Relaxed structures from a DFT study of a Si dangling bond (backed by two O and one Si) near the interface of SiO2 on Si(001) (model 2)

They can include metastable forms and reference structures, such as a clean host or a free molecule. Learned potentials proposed many of the starting structures, and made any amorphous part.

A periodic cell (H11O168Si334, charge -1), relaxed in HSE06:
513
Lattice="12.1738 12.1738 0 -12.1738 12.1738 0 0.0833 -0.0539 29.9199" pbc="T T T"
H -0.073 8.157 0.073
H -0.074 20.334 0.074
Si -3.124 6.938 0.23
Si -3.124 19.111 0.231
Si -5.141 10.739 0.554
Si 7.031 10.742 0.553
Si 4.104 5.246 0.683
O -4.336 7.92 0.69
O 7.838 7.918 0.693
Si 4.101 17.422 0.682
Si -11.244 12.578 0.844
Si 0.933 12.575 0.837
O -3.575 5.566 0.954
O -3.572 17.737 0.954
Si -2.122 3.006 1.113
O 3.883 6.794 1.087
Si -1.028 7.745 1.113
Si -2.119 15.18 1.129
O 3.88 18.969 1.087
Si -1.029 19.92 1.114
Si 0.012 4.095 1.241
O -10.131 11.426 1.172
O 2.046 11.424 1.169
H -8.645 13.395 1.164
H 3.529 13.396 1.165
Si -7.258 13.923 1.244
Si 4.915 13.925 1.246
Si 0.013 16.27 1.247
Si -1.261 11.635 1.29
Si 10.91 11.636 1.289
O 2.985 9.097 1.905
O 2.985 21.272 1.905
Si -4.862 8.84 1.96
Si 7.312 8.841 1.96
Si -6.019 12.218 2.228
Si 6.155 12.219 2.229
Si 1.128 2.335 2.313
Si -3.44 4.587 2.258
Si 1.13 14.507 2.31
Si -3.441 16.764 2.263
Si 3.542 7.65 2.433
Si -7.433 15.928 2.38
Si 4.74 15.93 2.38
Si 3.541 19.825 2.433
Si -0.129 6.065 2.485
Si -1.181 9.646 2.489
Si -9.66 10.561 2.474
Si 2.515 10.56 2.473
Si -2.25 13.316 2.509
Si 9.921 13.32 2.502
Si -0.128 18.242 2.487
Si -1.183 21.82 2.488
Si -6.587 8.005 3.523
Si 5.587 8.006 3.524
Si -3.146 9.188 3.636
Si 9.028 9.189 3.637
Si -7.817 11.494 3.626
Si 4.357 11.494 3.626
Si -5.44 16.445 3.552
Si 6.735 16.444 3.551
Si 2.957 3.003 3.687
Si 1.792 6.676 3.715
Si -4.244 12.831 3.654
Si 7.931 12.833 3.652
Si 2.957 15.177 3.687
Si 1.791 18.851 3.717
Si -1.904 5.458 3.841
Si 0.637 10.219 3.842
Si -1.904 17.635 3.844
Si 0.635 22.393 3.843
Si -0.529 1.814 3.889
Si -0.524 13.986 3.891
Si -6.046 6.127 4.905
Si 6.128 6.127 4.907
Si -7.235 9.716 5.03
Si 4.939 9.716 5.03
Si -3.684 10.992 5.032
Si 8.491 10.994 5.031
Si -8.495 13.338 4.98
Si 3.679 13.338 4.981
Si -4.869 14.651 5.001
Si 7.306 14.651 5.002
Si 2.39 4.836 5.056
Si -2.54 7.353 5.056
Si 0.049 12.104 5.14
Si 2.389 17.01 5.055
Si -2.54 19.528 5.059
Si 0.047 24.279 5.138
Si -1.204 3.655 5.172
Si 1.223 8.428 5.179
Si -1.203 15.829 5.17
Si 1.221 20.602 5.182
Si 4.288 5.479 6.313
Si 4.288 17.654 6.31
Si -4.322 6.704 6.412
Si -0.675 7.89 6.436
Si -9.071 9.095 6.411
Si 3.104 9.094 6.411
Si -5.471 10.361 6.416
Si 6.703 10.361 6.415
Si -1.839 11.539 6.411
Si 10.335 11.54 6.412
Si -10.279 12.738 6.42
Si 1.895 12.737 6.422
Si -6.69 14.004 6.357
Si 5.485 14.004 6.356
Si -3.066 15.209 6.431
Si 9.109 15.208 6.435
Si -4.323 18.879 6.414
Si -0.676 20.063 6.442
Si 0.618 4.272 6.492
Si 0.616 16.447 6.492
Si 3.68 7.272 7.748
Si -6.081 12.188 7.744
Si 6.094 12.188 7.743
Si -7.294 15.834 7.719
Si 4.88 15.836 7.715
Si 3.679 19.445 7.747
Si 1.252 2.399 7.772
Si -3.677 4.876 7.768
Si -0.031 6.094 7.816
Si -4.898 8.53 7.774
Si 7.276 8.532 7.774
Si -1.238 9.728 7.784
Si -9.692 10.922 7.775
Si 2.483 10.921 7.777
Si -2.44 13.37 7.761
Si 9.738 13.368 7.765
Si 1.249 14.574 7.771
Si -3.676 17.048 7.768
Si -0.034 18.265 7.822
Si -1.238 21.904 7.787
Si -0.588 1.781 9.116
Si 3.067 3.04 9.117
Si -1.854 5.469 9.148
Si 1.832 6.718 9.119
Si -6.713 7.919 9.134
Si 5.462 7.92 9.135
Si -3.067 9.119 9.126
Si 9.105 9.122 9.127
Si 0.619 10.334 9.112
Si -7.885 11.575 9.12
Si 4.291 11.574 9.121
Si -4.254 12.761 9.111
Si 7.921 12.759 9.111
Si -0.595 13.957 9.11
Si 3.067 15.215 9.112
Si -5.489 16.426 9.126
Si 6.682 16.428 9.124
Si 1.832 18.893 9.121
Si 0.621 22.51 9.113
Si -1.859 17.639 9.155
Si -1.225 3.61 10.448
Si 2.443 4.879 10.452
Si -6.08 6.103 10.476
Si 6.098 6.102 10.474
Si -2.448 7.318 10.489
Si 1.227 8.538 10.502
Si -7.307 9.76 10.487
Si 4.87 9.761 10.489
Si -3.65 10.947 10.485
Si 8.523 10.947 10.489
Si 0.012 12.14 10.495
Si -8.509 13.379 10.491
Si 3.665 13.383 10.484
Si -4.887 14.566 10.462
Si 7.286 14.567 10.455
Si -1.232 15.777 10.458
Si 2.442 17.051 10.451
Si -2.452 19.493 10.489
Si 1.223 20.713 10.503
Si 0.02 24.31 10.506
Si 0.602 4.256 11.778
Si 4.272 5.49 11.811
Si -4.266 6.732 11.847
Si -0.628 7.941 11.847
Si -5.481 10.374 11.833
Si 6.693 10.373 11.84
Si -3.058 15.14 11.806
Si 9.122 15.147 11.786
Si 0.6 16.431 11.777
Si 4.268 17.662 11.815
Si -4.268 18.911 11.85
Si -0.633 20.121 11.847
Si -9.134 9.194 11.86
Si 3.041 9.192 11.859
Si -1.812 11.503 11.859
Si 10.364 11.505 11.861
Si -10.318 12.742 11.871
Si 1.847 12.746 11.851
Si -6.691 13.967 11.86
Si 5.485 13.964 11.854
Si 1.247 2.448 13.127
Si -3.675 4.822 13.077
Si -0.047 6.073 13.122
Si 3.697 7.346 13.135
Si 1.245 14.619 13.117
Si -3.675 17.003 13.082
Si -0.052 18.25 13.114
Si 3.676 19.518 13.136
Si -4.826 8.607 13.205
Si 7.346 8.606 13.216
Si -2.466 13.309 13.192
Si 9.709 13.327 13.172
Si -7.27 15.835 13.16
Si 4.908 15.832 13.158
Si -1.191 9.726 13.312
Si -9.751 10.945 13.343
Si 2.421 10.96 13.32
Si -6.143 12.129 13.255
Si 6.03 12.134 13.255
Si -1.206 21.897 13.318
Si -0.583 1.796 14.422
Si -1.903 5.421 14.444
Si 1.808 6.747 14.364
Si -0.579 13.967 14.424
Si -1.9 17.611 14.445
Si 1.785 18.932 14.376
Si 3.081 3.047 14.48
Si -6.66 7.966 14.493
Si 5.51 7.988 14.514
Si 3.083 15.212 14.469
Si 6.744 16.432 14.518
Si -5.439 16.451 14.513
Si -4.303 12.696 14.583
Si 7.889 12.706 14.556
Si -3.04 9.171 14.683
Si 9.119 9.193 14.7
Si 0.605 10.348 14.75
Si -7.912 11.503 14.738
Si 4.247 11.496 14.721
Si 0.59 22.519 14.758
Si 2.551 17.16 15.646
Si 2.556 4.994 15.673
Si -1.207 15.772 15.744
Si -1.21 3.593 15.755
Si -5.816 6.206 15.783
Si -2.77 7.115 15.838
Si -4.777 14.622 15.831
Si 7.399 14.602 15.835
Si -5.817 18.392 15.796
Si -2.779 19.3 15.846
Si -8.516 13.464 15.94
Si 3.664 13.457 15.923
Si -0.043 0.146 15.989
Si 1.178 8.355 15.962
Si -0.023 12.324 15.992
Si 1.13 20.526 15.991
Si -7.32 9.568 16.1
Si 4.891 9.62 16.112
Si -3.685 10.989 16.138
Si 8.422 11.01 16.127
O -4.304 6.662 16.399
O -4.287 18.783 16.383
Si 0.61 4.485 16.906
Si 0.621 16.646 16.893
Si 4.24 6.046 17.012
Si 4.227 18.209 16.987
Si -0.681 7.29 17.092
Si -0.725 19.44 17.146
Si 10.082 12.427 17.209
Si -2.069 12.457 17.223
Si 5.558 14.136 17.177
Si -6.614 14.165 17.173
Si -2.825 14.785 17.163
Si 9.351 14.755 17.166
Si 3.245 8.242 17.269
Si -10.399 13.093 17.308
Si 1.798 13.096 17.312
Si 3.204 20.389 17.272
O -0.06 5.849 17.547
Si 6.791 9.879 17.538
Si -5.43 9.965 17.522
O -0.05 18.004 17.533
O -6.852 15.518 18.038
O 5.313 15.511 18.016
H -10.026 11.972 18.206
H 2.165 11.97 18.206
O -6.168 13.023 18.23
O 5.96 13.012 18.254
Si 1.452 3.006 18.47
O -0.84 8.06 18.504
Si 1.469 15.186 18.468
O -3.04 3.344 18.629
O -3.043 15.551 18.622
O -0.922 20.1 18.6
Si 4.271 4.4 18.672
Si 4.278 16.575 18.652
O 3.009 8.482 18.884
O 3.007 20.665 18.885
O 2.895 3.59 18.962
Si -6.154 11.614 19.001
Si 6.023 11.554 18.962
O 2.897 15.791 18.99
O 9.996 10.119 19.099
O -2.224 10.164 19.136
Si -4.888 8.402 19.329
O -3.335 7.869 19.409
Si 10.503 11.626 19.361
Si -1.666 11.66 19.379
O -5.899 7.123 19.477
Si -1.916 8.643 19.528
O 6.337 7.026 19.639
O 4.537 11.319 19.601
O -7.633 11.375 19.622
Si -1.945 20.792 19.622
O -3.36 20.04 19.695
O 0.497 2.96 19.777
Si 7.227 8.448 19.805
O -0.101 11.705 19.841
O 0.483 15.145 19.754
O -0.106 23.877 19.843
O 4.892 17.109 20.05
O 4.833 4.887 20.101
O -5.103 11.698 20.234
O 7.053 11.702 20.213
Si -3.265 15.384 20.222
Si 8.919 15.357 20.229
Si 2.95 8.287 20.491
H -5.118 9.217 20.542
O -4.263 14.144 20.469
O 7.917 14.135 20.515
Si 2.965 20.481 20.494
O -2.521 12.226 20.635
O 9.642 12.196 20.611
Si 5.405 18.524 20.623
Si 5.364 6.293 20.697
O -9.842 12.181 20.788
O 2.347 12.166 20.787
O -1.837 2.873 20.929
O 1.441 7.883 20.924
Si 3.673 11.225 20.948
O -1.846 15.054 20.917
O -3.904 4.477 20.967
O 4.047 7.206 21.008
O -1.192 8.651 20.96
Si -8.515 11.262 20.964
Si -4.045 12.638 21
Si 8.118 12.602 20.99
O -3.929 16.649 20.991
O 4.106 19.43 20.984
O 1.484 20.051 20.97
O -1.113 20.912 21
Si -0.257 2.763 21.179
O -8.908 9.722 21.194
O 3.237 9.699 21.204
Si -11.419 12.108 21.16
Si 0.773 12.116 21.154
Si -0.261 14.949 21.16
Si 0.032 7.905 21.711
O 0.216 13.517 21.729
Si 0.063 20.103 21.744
O 0.203 1.329 21.753
O -0.466 6.377 21.83
O -0.467 18.583 21.839
O -5.84 5.975 21.904
O -5.947 18.039 22.015
O -7.634 11.712 22.233
O 4.548 11.68 22.222
O 0.123 3.858 22.287
O 0.626 11.013 22.297
O 0.117 16.051 22.26
Si -4.836 16.901 22.323
Si 7.362 16.946 22.287
O 0.646 23.178 22.308
H -4.231 12.518 22.447
H 7.947 12.464 22.439
O 6.6 15.585 22.744
O -5.519 15.492 22.768
Si -0.165 5.282 22.96
Si -0.176 17.467 22.951
O 0.133 8.643 23.158
O 0.176 20.818 23.205
O -3.912 5.21 23.568
Si 0.057 10.213 23.554
O -3.932 17.361 23.595
Si 0.061 22.392 23.57
O 1.149 5.773 23.738
O 4.99 13.722 23.719
O 1.138 17.943 23.738
O -1.457 10.729 23.815
O 10.717 10.732 23.81
Si -7.57 12.159 23.775
Si 4.613 12.159 23.75
O -7.193 13.719 23.781
O -1.354 5.285 24.037
O -1.368 17.446 24.023
Si -6.042 14.778 24.118
Si 6.113 14.805 24.077
O -9.015 11.908 24.45
O 3.169 11.912 24.437
Si -2.751 4.784 24.619
O -6.456 11.357 24.608
O 5.726 11.382 24.613
Si -2.756 16.944 24.627
O -2.628 3.174 24.754
O -3.961 10.62 24.794
O 8.214 10.619 24.797
O 7.327 14.04 24.842
O -2.632 15.332 24.759
O 0.983 10.492 24.858
O -4.847 13.999 24.899
O 0.966 22.694 24.886
O 3.234 5.204 25.029
O 5.601 6.349 24.972
O -5.838 8.855 24.971
O 6.326 8.867 24.977
Si -2.442 11.079 25.044
Si 9.729 11.089 25.035
O 3.222 17.402 25.039
O 5.606 18.51 24.961
O -6.682 15.913 25.061
O 5.451 15.898 25.054
Si 1.652 5.393 25.206
O 9.653 12.706 25.227
Si 1.638 17.571 25.209
O -2.507 12.693 25.252
Si -5.443 10.37 25.357
Si 6.729 10.381 25.355
Si 4.746 5.084 25.496
Si -9.789 10.984 25.513
Si 2.394 10.979 25.492
Si -3.333 14.07 25.475
Si 8.83 14.083 25.451
Si 4.734 17.256 25.495
O 0.977 3.972 25.637
O 0.972 16.146 25.64
Si -6.137 7.58 25.894
Si 6.042 7.59 25.9
O -8.878 9.708 25.908
O 3.308 9.709 25.903
O -2.995 5.46 26.076
O -2.982 17.624 26.085
O 1.281 6.609 26.215
O -1.866 10.17 26.247
O 10.313 10.194 26.246
O 1.258 18.786 26.215
O -9.268 14.618 26.588
O 2.901 14.621 26.59
O -4.807 19.401 26.749
Si 1.375 2.908 26.796
O -4.821 7.223 26.758
Si 1.371 15.082 26.799
O 0.448 1.557 26.855
O -7.34 7.891 26.923
O 4.847 7.898 26.943
O -10.027 11.762 26.905
O 2.138 11.758 26.882
O 0.444 13.731 26.854
O -5.516 10.535 26.985
O 6.657 10.545 26.986
O 8.773 14.381 27.036
O 4.737 5.13 27.112
O -3.373 14.387 27.055
O 4.742 17.309 27.11
H -8.554 14.815 27.199
H 3.616 14.813 27.201
Si -3.908 6.008 27.293
Si -8.452 8.984 27.297
Si 3.728 8.991 27.298
Si -3.904 18.182 27.291
O -0.154 8.497 27.514
O -0.158 20.679 27.516
Si 1.091 7.424 27.6
Si -1.043 9.867 27.59
Si 1.08 19.6 27.602
Si -1.046 22.052 27.59
Si -11.272 12.403 27.699
Si 0.901 12.397 27.687
O -4.873 16.969 27.778
O 7.302 16.964 27.781
O 2.424 8.289 27.94
O -0.164 11.2 27.867
O 2.419 20.456 27.942
O -0.162 23.38 27.879
O -6.748 15.073 28.102
O 5.417 15.077 28.105
O 1.146 3.695 28.171
O 1.14 15.867 28.175
Si -6.407 16.664 28.16
Si 5.765 16.666 28.161
O -7.749 10.024 28.335
O 4.421 10.036 28.336
O -6.686 12.447 28.294
O 5.485 12.454 28.295
Si -6.344 10.851 28.369
Si 5.829 10.858 28.368
O -3.04 6.574 28.543
O -2.877 12.322 28.539
O 9.293 12.328 28.534
O -3.039 18.748 28.545
Si -3.295 13.883 28.569
Si 8.87 13.888 28.554
O 0.914 6.279 28.749
O 0.904 18.453 28.75
O -2.16 9.783 28.784
O -2.166 21.964 28.78
Si -6.319 13.828 29.06
Si 5.852 13.833 29.061
O -10.906 12.908 29.195
O 1.271 12.896 29.186
Si 1.3 4.791 29.322
O -4.726 13.967 29.305
O 7.445 13.974 29.301
Si 1.295 16.966 29.324
O -2.322 2.653 29.426
O -2.317 14.82 29.444
Si -2.773 11.083 29.613
Si 9.397 11.09 29.61
O -6.701 17.288 29.61
O 5.47 17.293 29.61
O 2.862 4.733 29.794
O 2.859 16.911 29.791
